Relaxed structures from a DFT study of these cases:
- tricarbonyl(cycloheptatriene)molybdenum adsorbed on a full inhibitor layer of butylphosphonic acid (bound by BuPO3H2 + OH* → PC4H10O3* + H2O; 5.4 per nm²) on amorphous Al2O3 with 7.2 OH per nm²
- the reaction [C4H10O3P]* + Mo(cht)(CO)3 → [C4H10O3P]Mo(cht)(CO)2* + CO (Mo(cht)(CO)3 = tricarbonyl(cycloheptatriene)molybdenum) at a full inhibitor layer of butylphosphonic acid (bound by BuPO3H2 + OH* → PC4H10O3* + H2O; 5.4 per nm²) on amorphous Al2O3 with 7.2 OH per nm²
- the reaction Mo(cht)(CO)3 → Mo(cht)(CO)2* + CO (Mo(cht)(CO)3 = tricarbonyl(cycloheptatriene)molybdenum) at a full inhibitor layer of butylphosphonic acid (bound by BuPO3H2 + OH* → PC4H10O3* + H2O; 5.4 per nm²) on amorphous Al2O3 with 7.2 OH per nm²
- tricarbonyl(cycloheptatriene)molybdenum adsorbed on a full inhibitor layer of butylphosphonic acid (bound by BuPO3H2 + OH* → PC4H10O3* + H2O; 5.4 per nm²), less one molecule per cell, on amorphous Al2O3 with 7.2 OH per nm²
- the reaction [C4H10O3P]* + Mo(cht)(CO)3 → [C4H10O3P]Mo(cht)(CO)2* + CO (Mo(cht)(CO)3 = tricarbonyl(cycloheptatriene)molybdenum) at a full inhibitor layer of butylphosphonic acid (bound by BuPO3H2 + OH* → PC4H10O3* + H2O; 5.4 per nm²), less one molecule per cell, on amorphous Al2O3 with 7.2 OH per nm²

They can include metastable forms and reference structures, such as a clean host or a free molecule. Learned potentials proposed many of the starting structures, and made any amorphous part.

A slab (Al36C30H67MoO74P5), relaxed in r2SCAN+rVV10 with the first 52 atoms held:
213
Lattice="10.3634 0 0 -0.0736 10.699 0 0 0 35" pbc="T T F"
H 0.559 4.656 6
H 9.607 0.713 6.199
H 5.632 10.403 6.731
O 0.467 5.129 6.829
O 9.748 10.666 6.761
H 9.216 6.821 7.071
O 5.081 10.394 7.52
H 5.85 3.325 7.611
H 1.074 0.032 7.696
O 8.667 6.339 7.703
O 9.895 2.857 7.856
O 7.309 9.059 7.923
O 7.394 1.112 8.008
O 5.21 2.731 8.013
O 2.407 3.369 8.13
Al 9.449 4.684 8.081
Al 1.776 5.05 8.104
O 2.843 6.349 8.106
Al 8.641 10.293 8.097
O 1.708 0.529 8.281
Al 1.059 2.227 8.485
Al 5.694 1.061 8.626
O 7.882 4.029 8.639
O 9.609 8.793 8.656
Al 8.473 2.212 8.85
Al 5.698 9.097 8.78
Al 8.071 7.672 8.858
O 3.776 9.044 9.201
Al 3.864 3.176 9.336
O 0.419 4.942 9.326
O 9.387 0.712 9.424
Al 3.141 7.388 9.432
O 4.031 1.361 9.509
O 6.329 7.542 9.528
Al 2.936 10.63 9.5
O 5.972 10.427 9.972
Al 6.879 4.149 10.114
O 0.801 2.328 10.245
O 5.134 4.168 10.174
Al 10.305 8.272 10.16
O 1.593 7.613 10.329
O 9.011 7.104 10.36
O 7.605 2.534 10.503
O 2.728 4.054 10.619
Al 0.226 0.58 10.739
O 4.096 6.629 10.674
Al 0.954 4.024 10.781
O 1.936 10.629 10.955
O 7.274 5.504 11.122
Al 5.875 6.843 11.183
O 9.971 9.604 11.252
Al 4.009 4.947 11.604
Al 8.896 5.954 11.71
Al 5.815 10.236 11.701
O 10.006 4.481 11.882
Al 8.186 1.921 12.064
Al 1.978 7.246 12.077
O 6.215 8.504 12.18
O 9.862 1.4 12.287
O 4.361 0.197 12.387
O 7.13 0.535 12.546
O 2.405 5.57 12.512
O 4.594 3.444 12.618
O 0.254 7.396 12.634
O 5.247 5.903 12.657
Al 2.489 10.366 12.651
Al 10.056 9.109 12.909
O 2.734 8.554 13.03
Al 4.073 1.847 13.166
O 7.755 3.233 13.223
O 2.373 1.483 13.33
O 0.841 10.267 13.427
O 8.622 5.867 13.482
Al 6.052 3.551 13.713
Al 9.516 4.271 13.655
Al 6.962 8.53 13.823
O 8.692 8.586 13.846
Al 0.608 1.308 13.866
Al 2.183 5.248 14.248
Al 6.794 0.748 14.312
O 5.493 1.909 14.294
Al 5.056 6.101 14.391
Al 9.832 6.905 14.388
O 0.469 5.342 14.492
O 10.042 2.805 14.566
O 3.352 6.558 14.654
O 6.129 9.846 14.722
O 6.279 7.288 14.848
Al 2.636 8.184 14.937
O 2.968 3.851 14.967
O 5.859 4.687 15
O 0.858 8.067 15.057
O 8.189 0.928 15.247
O 3.409 9.844 15.273
H 2.777 10.545 15.542
O 0.866 0.655 15.601
H 6.729 6.976 15.694
Al 8.87 2.365 15.892
H 0.507 8.251 15.941
O 9.185 7.062 16.045
Al 5.037 9.869 16.116
O 3.131 1.746 16.309
H 8.762 10.259 16.253
P 3.281 3.283 16.385
O 7.693 3.498 16.535
H 4.084 1.31 16.631
O 2.836 7.798 16.81
O 4.679 3.487 16.885
Al 6.084 4.619 16.904
O 4.682 6.038 16.917
O 9.462 9.993 16.903
P 0.205 0.49 16.952
O 5.182 0.644 16.968
O 7.181 6.109 17.026
H 1.074 3.724 17.104
H 8.363 4.064 17.09
O 5.201 8.487 17.131
O 9.826 1.79 17.308
P 8.699 6.305 17.287
H 2.138 5.083 17.37
P 4.168 7.364 17.445
C 2.067 3.992 17.472
O 9.394 4.993 17.547
H 5.397 1.043 17.86
H 2.264 0.613 18.037
H 1.594 9.661 17.955
C 1.303 10.694 18.187
H 9.993 7.809 18.48
H 8.312 8.268 18.595
C 8.988 7.411 18.673
O 6.253 4.292 18.76
C 2.239 3.574 18.926
H 2.216 2.483 19.004
O 5.371 1.902 19.232
H 6.154 6.936 19.222
C 4.022 7.254 19.219
H 3.238 3.862 19.276
H 0.189 4.013 19.371
H 3.551 6.286 19.415
H 5.562 9.464 19.392
H 8.388 2.349 19.465
C 0.876 0.117 19.624
H 3.334 8.024 19.577
P 6.152 3.087 19.691
H 0.475 1.123 19.778
C 1.169 4.17 19.827
H -0.023 10.119 19.789
H 1.304 5.26 19.866
C 5.405 7.371 19.886
H 9.414 5.789 20.032
C 8.967 6.785 20.069
C 5.769 8.812 20.246
C 7.746 2.563 20.326
H 2.368 9.56 20.319
H 2.824 0.559 20.417
H 7.941 6.646 20.419
H 6.85 8.869 20.416
H 7.246 0.487 20.554
C 1.946 10.532 20.591
H 0.411 7.751 20.701
H 5.426 6.762 20.796
H 8.203 3.388 20.88
H 4.795 4.362 20.911
H 9.321 8.669 21.036
O 5.462 3.678 21.086
C 9.738 7.655 21.056
C 7.532 1.32 21.202
H 0.826 2.557 21.226
C 1.218 3.575 21.223
H 9.546 0.629 21.432
H 3.997 8.992 21.49
C 5.037 9.321 21.484
H 5.033 10.412 21.513
H 2.25 3.522 21.576
H 6.672 1.491 21.857
H 0.629 4.144 21.943
C 3.361 5.842 21.913
C 8.712 0.919 22.071
C 1.567 10.502 22.065
H 0.786 9.764 22.255
H 1.274 0.77 22.415
H 5.497 8.943 22.397
H 10.144 6.12 22.526
O 2.79 6.591 22.537
C 9.726 7.125 22.479
H 7.94 9.589 22.453
H 9.056 1.777 22.653
H 3.497 1.949 22.704
H 2.43 10.235 22.678
H 8.708 7.073 22.87
C 8.288 10.466 23.004
H -0.054 7.761 23.148
C 7.766 4.016 23.392
O 8.93 4.107 23.422
C 6.052 5.802 23.387
H 2.497 3.898 23.546
Mo 5.858 3.867 23.465
O 6.221 6.948 23.504
H 5.317 0.739 23.59
C 3.93 2.371 23.608
H 9.143 10.16 23.609
H 7.558 0.049 23.687
C 5.1 1.686 24.07
C 3.36 3.526 24.081
C 6.046 2.135 25.009
H 6.906 1.489 25.147
C 3.683 4.181 25.394
H 3.167 5.141 25.437
C 5.173 4.425 25.522
C 6.12 3.394 25.662
H 5.454 5.374 25.967
H 3.306 3.58 26.234
H 7.056 3.608 26.167
